Relaxed structures from a DFT study of these cases:
- MoO2Cl2 adsorbed on a full inhibitor layer of ethanol (bound by EtOH → C2H5O* + ½ H2; 5.4 per nm²) on bare Co(0001)
- the reaction MoO2Cl2 → MoO2Cl* + Cl* at a full inhibitor layer of ethanol (bound by EtOH → C2H5O* + ½ H2; 5.4 per nm²) on bare Co(0001)
- the reaction [C2H5O]* + MoO2Cl2 → Cl* + [C2H5O]MoO2Cl at a full inhibitor layer of ethanol (bound by EtOH → C2H5O* + ½ H2; 5.4 per nm²) on bare Co(0001)
- MoO2Cl2 adsorbed on a full inhibitor layer of ethanol (bound by EtOH → C2H5O* + ½ H2; 5.4 per nm²), less one molecule per cell, on bare Co(0001)
- the reaction [C2H5O]* + MoO2Cl2 → Cl* + [C2H5O]MoO2Cl* at a full inhibitor layer of ethanol (bound by EtOH → C2H5O* + ½ H2; 5.4 per nm²), less one molecule per cell, on bare Co(0001)
- the reaction MoO2Cl2 → MoO2Cl* + Cl* at a full inhibitor layer of ethanol (bound by EtOH → C2H5O* + ½ H2; 5.4 per nm²), less one molecule per cell, on bare Co(0001)
- the reaction MoO2Cl2 → MoOCl2* + O* at a full inhibitor layer of ethanol (bound by EtOH → C2H5O* + ½ H2; 5.4 per nm²), less one molecule per cell, on bare Co(0001)

They can include metastable forms and reference structures, such as a clean host or a free molecule. Learned potentials proposed many of the starting structures, and made any amorphous part.

A slab (C16Cl2Co112H40MoO10, net moment 202.3 μB), relaxed in r2SCAN+rVV10 with the first 56 atoms held:
181
Lattice="13.0347 0 0 -6.5174 11.2884 0 0 0 27.5" pbc="T T F"
Co 3.724 0.537 6
Co 10.242 0.537 6
Co -0.466 1.344 6
Co 6.052 1.344 6
Co 1.862 2.15 6
Co 8.38 2.15 6
Co 4.19 2.957 6
Co 10.707 2.957 6
Co 0 3.763 6
Co 6.517 3.763 6
Co 2.328 4.569 6
Co 8.845 4.569 6
Co -1.862 5.375 6
Co 4.655 5.375 6
Co 0.465 6.182 6
Co 6.983 6.182 6
Co -3.724 6.988 6
Co 2.793 6.988 6
Co -1.397 7.794 6
Co 5.121 7.794 6
Co 0.931 8.601 6
Co 7.448 8.601 6
Co -3.259 9.407 6
Co 3.259 9.407 6
Co -0.931 10.213 6
Co 5.586 10.213 6
Co -5.121 11.02 6
Co 1.397 11.02 6
Co 5.121 0.269 8.001
Co 11.638 0.269 8.001
Co 0.931 1.075 8.001
Co 7.448 1.075 8.001
Co 3.259 1.881 8.001
Co 9.776 1.881 8.001
Co -0.931 2.688 8.001
Co 5.586 2.688 8.001
Co 1.397 3.494 8.001
Co 7.914 3.494 8.001
Co 3.724 4.3 8.001
Co 10.242 4.3 8.001
Co -0.465 5.107 8.001
Co 6.052 5.107 8.001
Co 1.862 5.913 8.001
Co 8.38 5.913 8.001
Co -2.328 6.719 8.001
Co 4.19 6.719 8.001
Co 0 7.526 8.001
Co 6.517 7.526 8.001
Co -4.19 8.332 8.001
Co 2.328 8.332 8.001
Co -1.862 9.138 8.001
Co 4.655 9.138 8.001
Co 0.466 9.945 8.001
Co 6.983 9.945 8.001
Co -3.724 10.751 8.001
Co 2.793 10.751 8.001
Co 10.25 0.548 10.044
Co 3.71 0.563 10.028
Co -0.449 1.341 10.042
Co 6.071 1.354 10.044
Co 10.718 2.96 10.046
Co 0.026 3.787 10.041
Co 8.849 4.569 10.048
Co 4.663 5.389 10.039
Co 0.451 6.208 10.025
Co 6.991 6.194 10.042
Co -3.708 6.988 10.041
Co 2.813 6.998 10.043
Co 7.46 8.606 10.05
Co -3.233 9.433 10.043
Co 1.404 11.033 10.041
Co 8.396 2.147 10.112
Co 1.863 2.161 10.102
Co 4.209 2.962 10.068
Co 6.54 3.789 10.076
Co 2.343 4.566 10.067
Co -1.853 5.382 10.051
Co -1.396 7.805 10.101
Co 5.138 7.792 10.113
Co 0.95 8.608 10.07
Co 3.282 9.433 10.076
Co -0.914 10.211 10.068
Co 5.592 10.213 10.053
Co -5.11 11.024 10.056
Co 5.072 0.285 11.905
Co -0.871 2.701 11.916
Co 1.812 5.929 11.904
Co -4.13 8.347 11.918
Co 11.642 0.251 11.981
Co 0.888 1.107 12.026
Co 3.3 1.914 12.037
Co 9.83 1.939 12.045
Co 5.633 2.709 12.001
Co 10.215 4.266 12
Co -0.416 5.111 12.025
Co 5.978 5.119 12.021
Co 8.387 5.896 11.975
Co -2.371 6.753 12.026
Co 0.041 7.557 12.037
Co 6.573 7.587 12.048
Co 2.374 8.354 11.998
Co 6.958 9.914 12.013
Co -3.674 10.757 12.039
Co 2.719 10.762 12.024
Co 7.392 1.059 12.061
Co 1.404 3.51 12.106
Co 7.948 3.472 12.056
Co 3.736 4.319 12.063
Co 4.133 6.703 12.059
Co 4.687 9.116 12.058
Co -1.855 9.156 12.101
Co 0.477 9.962 12.071
O -1.868 5.369 13.349
O 10.268 0.513 13.384
O 7.016 6.156 13.367
O -5.126 11.025 13.367
O 6.953 2.446 13.453
O 2.825 3.209 13.465
O 3.687 8.084 13.455
O -0.445 8.844 13.463
H 5.021 1.041 14.638
H 1.72 6.701 14.601
H -1.256 3.203 14.66
C 7.392 5.946 14.738
C 10.638 0.308 14.751
C 6.584 2.5 14.834
H 7.834 4.948 14.811
C -1.842 5.249 14.774
C 3.306 8.127 14.831
H 4.574 10.601 14.824
C -5.184 10.992 14.797
C 2.872 3.16 14.895
H 10.041 3.444 14.905
C -0.459 8.77 14.896
H 6.597 9.257 14.899
H 11.406 1.046 15.004
H 5.913 3.354 14.968
H 8.165 6.678 14.991
H -4.706 8.907 14.957
H 2.651 8.993 14.97
H 0.556 0.406 15.115
H 6.584 0.371 15.105
H -0.893 5.661 15.13
H 3.264 5.998 15.09
H -2.537 8.269 15.062
H -2.203 10.004 15.127
H 2.295 0.065 15.179
H 3.228 2.168 15.188
H 0.804 2.679 15.17
C -2.002 3.808 15.183
H 3.613 3.891 15.234
H 1.145 4.412 15.167
H -2.652 5.867 15.179
C 2.604 6.854 15.231
H -0.107 7.777 15.19
C 5.912 1.216 15.252
H 5.38 5.47 15.296
H 0.258 9.505 15.276
C -5.477 9.601 15.294
H 2.132 11.06 15.346
H 7.485 2.69 15.427
H 4.207 8.284 15.433
C -1.842 9.022 15.439
C 1.517 3.438 15.493
C 9.453 0.435 15.673
H 9.075 1.457 15.685
C 6.207 6.086 15.656
H 5.873 7.122 15.704
H 5.618 1.256 16.304
H -1.872 3.69 16.261
H 2.289 6.893 16.277
H -5.5 9.569 16.385
H -1.843 8.967 16.53
H 1.568 3.429 16.584
H 9.737 0.164 16.692
H 6.478 5.761 16.662
O 8.895 4.648 17.378
O -4.152 7.466 17.408
Cl -1.253 6.088 18.095
Mo 9.484 6.053 18.138
Cl 8.978 6.026 20.36

A slab (C16Cl2Co112H40MoO10, net moment 203.4 μB), relaxed in r2SCAN+rVV10 with the first 56 atoms held:
181
Lattice="13.0347 0 0 -6.5174 11.2884 0 0 0 27.5" pbc="T T F"
Co 3.724 0.537 6
Co 10.242 0.537 6
Co -0.466 1.344 6
Co 6.052 1.344 6
Co 1.862 2.15 6
Co 8.38 2.15 6
Co 4.19 2.957 6
Co 10.707 2.957 6
Co 0 3.763 6
Co 6.517 3.763 6
Co 2.328 4.569 6
Co 8.845 4.569 6
Co -1.862 5.375 6
Co 4.655 5.375 6
Co 0.465 6.182 6
Co 6.983 6.182 6
Co -3.724 6.988 6
Co 2.793 6.988 6
Co -1.397 7.794 6
Co 5.121 7.794 6
Co 0.931 8.601 6
Co 7.448 8.601 6
Co -3.259 9.407 6
Co 3.259 9.407 6
Co -0.931 10.213 6
Co 5.586 10.213 6
Co -5.121 11.02 6
Co 1.397 11.02 6
Co 5.121 0.269 8.001
Co 11.638 0.269 8.001
Co 0.931 1.075 8.001
Co 7.448 1.075 8.001
Co 3.259 1.881 8.001
Co 9.776 1.881 8.001
Co -0.931 2.688 8.001
Co 5.586 2.688 8.001
Co 1.397 3.494 8.001
Co 7.914 3.494 8.001
Co 3.724 4.3 8.001
Co 10.242 4.3 8.001
Co -0.465 5.107 8.001
Co 6.052 5.107 8.001
Co 1.862 5.913 8.001
Co 8.38 5.913 8.001
Co -2.328 6.719 8.001
Co 4.19 6.719 8.001
Co 0 7.526 8.001
Co 6.517 7.526 8.001
Co -4.19 8.332 8.001
Co 2.328 8.332 8.001
Co -1.862 9.138 8.001
Co 4.655 9.138 8.001
Co 0.466 9.945 8.001
Co 6.983 9.945 8.001
Co -3.724 10.751 8.001
Co 2.793 10.751 8.001
Co 10.25 0.547 10.045
Co 3.709 0.563 10.026
Co -0.45 1.34 10.04
Co 6.072 1.354 10.044
Co 10.719 2.959 10.047
Co 0.026 3.786 10.041
Co 8.849 4.568 10.048
Co -1.853 5.38 10.049
Co 4.663 5.387 10.039
Co 0.451 6.209 10.024
Co 6.991 6.193 10.043
Co -3.708 6.987 10.039
Co 2.814 6.996 10.043
Co -3.233 9.432 10.043
Co 1.405 11.031 10.042
Co 8.397 2.145 10.112
Co 1.864 2.16 10.104
Co 4.21 2.961 10.069
Co 6.54 3.788 10.076
Co 2.342 4.565 10.066
Co -1.395 7.804 10.102
Co 5.138 7.789 10.115
Co 0.951 8.607 10.07
Co 7.46 8.605 10.051
Co 3.282 9.433 10.075
Co -0.914 10.21 10.066
Co 5.592 10.212 10.054
Co -5.11 11.022 10.055
Co 5.074 0.284 11.903
Co -0.869 2.701 11.917
Co 1.814 5.929 11.903
Co -4.128 8.348 11.918
Co 11.642 0.252 11.981
Co 0.889 1.109 12.022
Co 3.304 1.913 12.041
Co 5.635 2.708 12.004
Co 10.219 4.266 12.003
Co -0.414 5.112 12.027
Co 5.979 5.118 12.024
Co 8.388 5.896 11.976
Co -2.37 6.755 12.023
Co 0.045 7.557 12.041
Co 2.376 8.351 11.997
Co 6.96 9.913 12.018
Co -3.673 10.759 12.039
Co 2.72 10.761 12.026
Co 7.39 1.059 12.067
Co 9.832 1.94 12.05
Co 1.405 3.511 12.11
Co 7.95 3.473 12.054
Co 3.736 4.319 12.063
Co 4.131 6.703 12.068
Co 6.574 7.588 12.053
Co 4.689 9.116 12.058
Co -1.854 9.156 12.104
Co 0.476 9.963 12.074
O -1.868 5.375 13.346
O 10.266 0.513 13.386
O 7.02 6.156 13.367
O -5.125 11.033 13.364
O 6.959 2.454 13.451
O 2.825 3.209 13.464
O 3.69 8.094 13.456
O -0.445 8.844 13.463
H 1.74 6.733 14.636
C 10.67 0.336 14.747
H 5.053 1.072 14.695
H -1.241 3.235 14.687
C 7.403 5.987 14.741
C 6.622 2.529 14.839
H 7.854 4.995 14.84
C -1.831 5.28 14.773
C 3.309 8.179 14.83
H 4.607 10.631 14.828
C -5.157 11.034 14.795
C 2.897 3.196 14.895
H 10.056 3.475 14.932
C -0.456 8.787 14.898
H 2.65 9.047 14.939
H 11.445 1.078 14.965
H 5.955 3.387 14.974
H 8.172 6.73 14.971
H -4.745 8.938 14.988
H 6.57 9.344 14.954
H 6.624 0.404 15.138
H 0.614 0.481 15.112
H -0.879 5.696 15.115
H -2.547 8.351 15.079
H -2.16 10.076 15.116
H 2.341 0.081 15.152
H 3.244 2.207 15.207
H 0.829 2.746 15.235
C -1.987 3.845 15.203
H 3.654 3.926 15.199
H 1.187 4.473 15.151
H -2.638 5.905 15.173
H 3.281 6.062 15.178
H -0.133 7.788 15.202
C 5.956 1.253 15.288
H 5.411 5.48 15.348
C 2.612 6.917 15.272
H 0.286 9.505 15.266
C -5.486 9.663 15.325
H 7.535 2.727 15.41
H 4.208 8.362 15.428
C -1.828 9.088 15.442
H 2.191 11.081 15.433
C 1.557 3.51 15.509
H 5.854 7.169 15.64
C 9.511 0.482 15.699
H 9.118 1.498 15.679
C 6.221 6.144 15.659
H 5.683 1.308 16.345
H -1.855 3.744 16.281
H 2.281 6.999 16.31
H -5.49 9.654 16.416
H -1.826 9.049 16.534
H 1.635 3.547 16.598
H 9.835 0.263 16.719
H 6.51 5.895 16.681
O 8.926 4.744 17.388
O -4.141 7.556 17.42
Mo -3.514 6.15 18.14
Cl -1.215 6.203 18.059
Cl 9.057 6.119 20.37

A slab (C16Cl2Co112H40MoO10, net moment 203.8 μB), relaxed in r2SCAN+rVV10 with the first 56 atoms held:
181
Lattice="13.0347 0 0 -6.5174 11.2884 0 0 0 27.5" pbc="T T F"
Co 3.724 0.537 6
Co 10.242 0.537 6
Co -0.466 1.344 6
Co 6.052 1.344 6
Co 1.862 2.15 6
Co 8.38 2.15 6
Co 4.19 2.957 6
Co 10.707 2.957 6
Co 0 3.763 6
Co 6.517 3.763 6
Co 2.328 4.569 6
Co 8.845 4.569 6
Co -1.862 5.375 6
Co 4.655 5.375 6
Co 0.465 6.182 6
Co 6.983 6.182 6
Co -3.724 6.988 6
Co 2.793 6.988 6
Co -1.397 7.794 6
Co 5.121 7.794 6
Co 0.931 8.601 6
Co 7.448 8.601 6
Co -3.259 9.407 6
Co 3.259 9.407 6
Co -0.931 10.213 6
Co 5.586 10.213 6
Co -5.121 11.02 6
Co 1.397 11.02 6
Co 5.121 0.269 8.001
Co 11.638 0.269 8.001
Co 0.931 1.075 8.001
Co 7.448 1.075 8.001
Co 3.259 1.881 8.001
Co 9.776 1.881 8.001
Co -0.931 2.688 8.001
Co 5.586 2.688 8.001
Co 1.397 3.494 8.001
Co 7.914 3.494 8.001
Co 3.724 4.3 8.001
Co 10.242 4.3 8.001
Co -0.465 5.107 8.001
Co 6.052 5.107 8.001
Co 1.862 5.913 8.001
Co 8.38 5.913 8.001
Co -2.328 6.719 8.001
Co 4.19 6.719 8.001
Co 0 7.526 8.001
Co 6.517 7.526 8.001
Co -4.19 8.332 8.001
Co 2.328 8.332 8.001
Co -1.862 9.138 8.001
Co 4.655 9.138 8.001
Co 0.466 9.945 8.001
Co 6.983 9.945 8.001
Co -3.724 10.751 8.001
Co 2.793 10.751 8.001
Co 3.709 0.55 10.018
Co 10.247 0.537 10.047
Co 6.064 1.365 10.044
Co 10.75 2.938 10.032
Co 8.8 4.58 9.983
Co -1.845 5.408 10.021
Co 4.665 5.392 10.042
Co 7.465 8.61 10.048
Co -3.232 9.422 10.033
Co -0.911 10.212 10.049
Co 1.406 11.031 10.03
Co -0.462 1.366 10.086
Co 1.866 2.155 10.065
Co 8.4 2.163 10.076
Co 4.207 2.966 10.061
Co 0.006 3.772 10.09
Co 6.517 3.787 10.106
Co 2.334 4.583 10.063
Co 0.46 6.209 10.067
Co 6.988 6.195 10.056
Co -3.705 6.978 10.067
Co 2.808 6.996 10.054
Co -1.387 7.792 10.148
Co 5.134 7.796 10.094
Co 0.941 8.584 10.084
Co 3.28 9.434 10.067
Co 5.597 10.221 10.059
Co -5.113 11.024 10.05
Co 10.209 4.301 11.815
Co 5.074 0.288 11.886
Co -4.124 8.355 11.916
Co 11.651 0.255 11.987
Co 0.887 1.115 12.002
Co 7.415 1.05 12.003
Co 3.304 1.901 11.997
Co 9.838 1.901 11.994
Co 1.46 3.463 12.008
Co 3.743 4.339 12.049
Co -0.466 5.13 12.027
Co 5.971 5.136 12.034
Co 1.848 5.915 11.972
Co 8.401 5.9 12.036
Co 6.57 7.598 12.021
Co 2.387 8.374 11.982
Co 4.701 9.106 12.045
Co 6.961 9.917 12.032
Co 0.502 9.968 12.015
Co -3.687 10.772 12.022
Co 2.753 10.768 12.04
Co 5.624 2.7 12.069
Co -0.895 2.77 12.142
Co 7.898 3.407 12.077
Co -2.333 6.728 12.089
Co 4.131 6.72 12.064
Co -1.851 9.183 12.056
Co 0.063 7.594 12.22
O 10.243 0.59 13.446
O 9.048 4.35 13.392
O 6.963 6.225 13.366
O -5.125 11.064 13.375
O 6.978 2.277 13.481
O 2.963 3.178 13.465
O 0.599 5.958 13.52
O 3.669 8.199 13.487
O -0.468 9.077 13.476
Mo -2.222 4.422 14.119
O -0.984 3.178 14.183
Cl -2.316 6.815 14.443
H 1.079 4.206 14.476
H 2.877 9.751 14.544
C 11.051 0.432 14.635
H 11.844 1.178 14.6
H 4.997 10.734 14.571
C 1.119 5.276 14.68
H -1.709 11.049 14.703
H 3.798 1.876 14.811
H 8.525 2.327 14.813
C 7.441 2.441 14.826
C 3.313 2.858 14.818
H 5.114 4.019 14.781
H 2.167 5.559 14.761
C 7.193 6.291 14.78
C 3.392 8.808 14.752
C -4.984 11.246 14.789
H 8.117 6.853 14.941
C -0.456 9.321 14.883
H 2.57 0.239 14.981
H 5.905 7.948 15.047
H 0.894 0.795 15.09
H 7.232 3.464 15.138
H 7.373 5.28 15.146
H 1.64 7.669 15.109
H -4.788 9.136 15.147
H -2.57 9.55 15.089
H 0.478 9.838 15.124
H 4.338 9.043 15.246
H 5.108 6.396 15.262
C -1.664 10.124 15.286
H 2.387 2.772 15.397
C 4.245 3.875 15.428
H -0.454 8.357 15.394
H 7.054 0.438 15.466
C 6.025 6.948 15.455
H 6.635 9.782 15.477
C -5.335 9.993 15.548
H 3.754 4.837 15.557
C 2.542 7.954 15.643
C 6.823 1.456 15.776
H 5.741 1.568 15.828
C 10.272 0.595 15.92
H 2.849 11.276 15.933
H -0.586 5.073 16.037
C 0.397 5.543 15.98
H 3.066 7.056 15.97
H 10.006 1.637 16.094
H 0.271 6.602 16.196
H -1.625 10.378 16.348
H 4.589 3.534 16.408
Cl 9.928 4.299 16.362
H 6.187 7.018 16.534
H 2.256 8.523 16.532
H -5.075 10.107 16.603
H 10.907 0.277 16.752
H 7.238 1.616 16.775
H 0.993 5.102 16.786

A slab (C16Co112H40O8, net moment 203.3 μB), relaxed in r2SCAN+rVV10 with the first 56 atoms held:
176
Lattice="13.0347 0 0 -6.5174 11.2884 0 0 0 25" pbc="T T F"
Co 3.724 0.537 6
Co 10.242 0.537 6
Co -0.466 1.344 6
Co 6.052 1.344 6
Co 1.862 2.15 6
Co 8.38 2.15 6
Co 4.19 2.957 6
Co 10.707 2.957 6
Co 0 3.763 6
Co 6.517 3.763 6
Co 2.328 4.569 6
Co 8.845 4.569 6
Co -1.862 5.375 6
Co 4.655 5.375 6
Co 0.465 6.182 6
Co 6.983 6.182 6
Co -3.724 6.988 6
Co 2.793 6.988 6
Co -1.397 7.794 6
Co 5.121 7.794 6
Co 0.931 8.601 6
Co 7.448 8.601 6
Co -3.259 9.407 6
Co 3.259 9.407 6
Co -0.931 10.213 6
Co 5.586 10.213 6
Co -5.121 11.02 6
Co 1.397 11.02 6
Co 5.121 0.269 8.001
Co 11.638 0.269 8.001
Co 0.931 1.075 8.001
Co 7.448 1.075 8.001
Co 3.259 1.881 8.001
Co 9.776 1.881 8.001
Co -0.931 2.688 8.001
Co 5.586 2.688 8.001
Co 1.397 3.494 8.001
Co 7.914 3.494 8.001
Co 3.724 4.3 8.001
Co 10.242 4.3 8.001
Co -0.465 5.107 8.001
Co 6.052 5.107 8.001
Co 1.862 5.913 8.001
Co 8.38 5.913 8.001
Co -2.328 6.719 8.001
Co 4.19 6.719 8.001
Co 0 7.526 8.001
Co 6.517 7.526 8.001
Co -4.19 8.332 8.001
Co 2.328 8.332 8.001
Co -1.862 9.138 8.001
Co 4.655 9.138 8.001
Co 0.466 9.945 8.001
Co 6.983 9.945 8.001
Co -3.724 10.751 8.001
Co 2.793 10.751 8.001
Co 10.261 0.544 10.044
Co -0.439 1.338 10.021
Co 8.371 2.146 10.034
Co 4.18 2.964 10.034
Co 10.729 2.974 10.029
Co 6.534 3.781 10.009
Co 8.869 4.575 10.042
Co 4.651 5.395 10.035
Co 6.997 6.202 10.019
Co 7.475 8.612 10.036
Co -3.242 9.422 10.034
Co 3.752 0.545 10.061
Co 6.066 1.353 10.052
Co 1.87 2.164 10.094
Co 0.022 3.79 10.056
Co 2.338 4.577 10.058
Co -1.848 5.382 10.074
Co 0.466 6.193 10.076
Co -3.705 6.995 10.063
Co 2.804 6.987 10.069
Co -1.385 7.791 10.077
Co 5.139 7.826 10.088
Co 0.954 8.633 10.072
Co 3.284 9.418 10.114
Co -0.904 10.218 10.118
Co 5.606 10.203 10.097
Co -5.104 11.024 10.088
Co 1.413 11.011 10.102
Co 9.757 1.936 11.913
Co -0.899 2.649 11.918
Co 5.578 2.758 11.911
Co 7.908 3.504 11.948
Co 6.053 5.115 11.928
Co 8.358 5.885 11.924
Co 5.192 0.321 12.018
Co 11.666 0.283 12.024
Co 3.293 1.873 12.026
Co 1.356 3.489 12.035
Co 3.775 4.309 12.006
Co 10.213 4.25 12.027
Co -0.468 5.103 12.037
Co 1.824 5.943 12.028
Co -2.377 6.739 12.046
Co 4.264 6.736 12.023
Co 6.539 7.483 11.994
Co 0.061 7.557 12.021
Co -4.133 8.342 12.02
Co 2.351 8.299 12.023
Co -1.88 9.135 12.014
Co 6.983 9.962 12.021
Co -3.656 10.771 12.024
Co 2.808 10.832 12.04
Co 0.951 1.074 12.077
Co 7.469 1.091 12.069
Co 4.634 9.19 12.219
Co 0.503 9.965 12.261
O 2.381 4.562 13.392
O -1.898 5.355 13.416
O 7.457 8.559 13.392
O 2.389 0.809 13.456
O 3.703 7.936 13.476
O -0.603 8.76 13.464
O 4.148 10.76 13.532
O 6.352 0.483 13.623
H 5.245 2.024 14.433
H 11.243 1.059 14.7
C 6.127 1.414 14.688
H 6.976 2.107 14.748
H 6.466 6.385 14.718
C 10.76 0.086 14.819
H 8.763 0.84 14.783
H -1.138 3.234 14.794
H 10.13 3.234 14.827
C 2.758 4.453 14.759
C -2.015 5.19 14.825
H 8.22 6.412 14.779
H -2.769 7.816 14.763
C 7.321 8.366 14.795
C 2.401 0.801 14.879
H 3.443 3.602 14.853
C 3.733 7.939 14.897
C -0.781 8.629 14.872
H -2.702 9.566 14.882
H 3.328 5.346 15.03
H 1.836 6.952 15.045
H 0.349 1.388 15.088
H 1.763 8.704 15.09
H 6.382 8.836 15.11
H -5.915 10.94 15.053
H 3.071 0.005 15.213
H 2.821 1.748 15.233
C -2.014 3.733 15.217
H -2.947 5.664 15.151
C 7.321 6.901 15.164
H 4.363 7.109 15.236
H -0.312 7.695 15.193
C -2.241 8.644 15.241
H 4.202 8.869 15.23
H -1.185 5.724 15.3
H -4.892 8.892 15.294
C 1.012 0.59 15.424
H 1.028 3.353 15.398
C 2.331 7.842 15.435
H -0.255 9.458 15.354
H 4.898 10.761 15.45
C 9.403 0.259 15.451
H 0.853 5.103 15.517
C 1.552 4.275 15.647
H 2.403 10.586 15.626
H 5.079 0.034 15.981
C 5.918 0.729 16.019
H 6.81 0.18 16.324
H -1.99 3.63 16.305
H 7.288 6.779 16.25
H -2.365 8.571 16.326
H 9.495 0.787 16.404
H 1.019 0.569 16.518
H 2.318 7.814 16.528
H 1.853 4.236 16.698
H 5.704 1.48 16.785

A slab (C16Cl2Co112H40MoO10, net moment 203.4 μB), relaxed in r2SCAN+rVV10 with the first 56 atoms held:
181
Lattice="13.0347 0 0 -6.5174 11.2884 0 0 0 27.5" pbc="T T F"
Co 3.724 0.537 6
Co 10.242 0.537 6
Co -0.466 1.344 6
Co 6.052 1.344 6
Co 1.862 2.15 6
Co 8.38 2.15 6
Co 4.19 2.957 6
Co 10.707 2.957 6
Co 0 3.763 6
Co 6.517 3.763 6
Co 2.328 4.569 6
Co 8.845 4.569 6
Co -1.862 5.375 6
Co 4.655 5.375 6
Co 0.465 6.182 6
Co 6.983 6.182 6
Co -3.724 6.988 6
Co 2.793 6.988 6
Co -1.397 7.794 6
Co 5.121 7.794 6
Co 0.931 8.601 6
Co 7.448 8.601 6
Co -3.259 9.407 6
Co 3.259 9.407 6
Co -0.931 10.213 6
Co 5.586 10.213 6
Co -5.121 11.02 6
Co 1.397 11.02 6
Co 5.121 0.269 8.001
Co 11.638 0.269 8.001
Co 0.931 1.075 8.001
Co 7.448 1.075 8.001
Co 3.259 1.881 8.001
Co 9.776 1.881 8.001
Co -0.931 2.688 8.001
Co 5.586 2.688 8.001
Co 1.397 3.494 8.001
Co 7.914 3.494 8.001
Co 3.724 4.3 8.001
Co 10.242 4.3 8.001
Co -0.465 5.107 8.001
Co 6.052 5.107 8.001
Co 1.862 5.913 8.001
Co 8.38 5.913 8.001
Co -2.328 6.719 8.001
Co 4.19 6.719 8.001
Co 0 7.526 8.001
Co 6.517 7.526 8.001
Co -4.19 8.332 8.001
Co 2.328 8.332 8.001
Co -1.862 9.138 8.001
Co 4.655 9.138 8.001
Co 0.466 9.945 8.001
Co 6.983 9.945 8.001
Co -3.724 10.751 8.001
Co 2.793 10.751 8.001
Co -0.467 1.345 10.039
Co 6.066 1.348 10.042
Co 0.014 3.78 10.028
Co 2.337 4.577 10.024
Co 8.852 4.578 10.037
Co 4.686 5.385 10.028
Co -3.704 7.013 10.047
Co 2.826 7.004 10.029
Co 1.379 11.026 10.044
Co 3.723 0.559 10.052
Co 10.244 0.553 10.069
Co 8.392 2.133 10.084
Co 1.863 2.159 10.07
Co 10.708 2.932 10.066
Co 4.206 2.958 10.055
Co 6.535 3.788 10.062
Co -1.86 5.379 10.056
Co 0.447 6.209 10.056
Co 7.003 6.188 10.078
Co -1.378 7.813 10.135
Co 5.152 7.812 10.064
Co 0.95 8.581 10.077
Co 7.461 8.63 10.086
Co -3.254 9.423 10.057
Co 3.272 9.421 10.055
Co -0.932 10.233 10.064
Co 5.605 10.219 10.07
Co -5.117 11.017 10.079
Co 5.615 2.728 11.946
Co 10.254 4.274 11.925
Co 1.847 5.953 11.878
Co 11.653 0.23 11.991
Co 5.068 0.301 12.011
Co 0.889 1.126 11.975
Co 7.446 1.067 12.039
Co 3.256 1.957 12.004
Co -0.86 2.711 11.986
Co 1.419 3.531 12.039
Co 7.929 3.502 11.992
Co 3.709 4.345 11.965
Co -0.426 5.108 12.02
Co 8.464 5.926 11.986
Co -2.295 6.702 12.039
Co 4.185 6.723 11.995
Co 6.542 7.498 12
Co -4.108 8.349 12.028
Co 4.658 9.124 12.003
Co -1.884 9.196 12.032
Co 0.512 9.876 11.995
Co 2.721 10.714 11.965
Co -3.685 10.822 12.026
Co 6.021 5.128 12.084
Co 2.368 8.307 12.057
Co 9.733 1.891 12.172
Co 6.96 9.966 12.152
Co 0.02 7.518 12.294
O 10.256 0.313 13.371
O 7.481 8.464 13.437
O 6.08 1.054 13.515
O 2.851 3.363 13.459
O -1.028 6.26 13.524
O 3.809 8.04 13.451
O -0.56 9.14 13.489
O -5.005 11.286 13.462
Cl 10.871 3.166 13.87
O 8.799 6 13.927
H 5.16 2.806 14.146
Mo 7.708 4.625 14.102
O 6.046 5.217 14.095
H 1.877 5.638 14.448
H 2.625 1.33 14.53
C 5.876 2.05 14.504
H -2.539 10.508 14.628
C 1.831 0.605 14.717
H 0.182 1.992 14.711
H 6.849 2.536 14.652
C 10.303 0.16 14.786
C 2.969 3.837 14.807
C 3.879 7.702 14.842
C 7.352 8.834 14.816
C -0.641 9.597 14.843
H 3.939 4.334 14.917
C -0.977 6.51 14.937
H 4.062 6.626 14.922
H 6.446 9.449 14.9
H -0.148 10.564 14.893
H 1.706 10.982 14.893
H 0.882 4.28 14.972
H 1.751 7.712 15.007
H -4.834 9.471 15.048
H 4.187 10.45 14.997
C 1.841 4.777 15.123
H -1.55 7.414 15.103
H -2.652 8.829 15.131
H 10.998 0.901 15.184
H 8.612 1.388 15.227
H 0.067 6.714 15.189
H 4.745 8.213 15.271
C -2.08 9.75 15.263
C 8.935 0.359 15.38
C 0.64 1.254 15.372
H -4.281 11.133 15.387
H 2.953 2.977 15.484
H -0.095 8.898 15.48
H -0.107 0.501 15.626
H 6.553 6.959 15.565
C 2.611 8.1 15.555
H 2.507 9.18 15.613
H -2.577 5.262 15.676
H 4.458 1.062 15.81
H -0.984 4.51 15.82
C 7.311 7.699 15.813
C 5.429 1.549 15.859
C -1.525 5.452 15.862
H 8.274 7.196 15.892
Cl 8.281 3.806 16.234
H 1.903 5.137 16.153
H 6.158 0.86 16.287
H 0.948 1.75 16.297
H -2.148 10.062 16.308
H 8.944 0.16 16.455
H 5.357 2.41 16.528
H 2.596 7.691 16.569
H 7.066 8.127 16.791
H -1.431 5.848 16.879
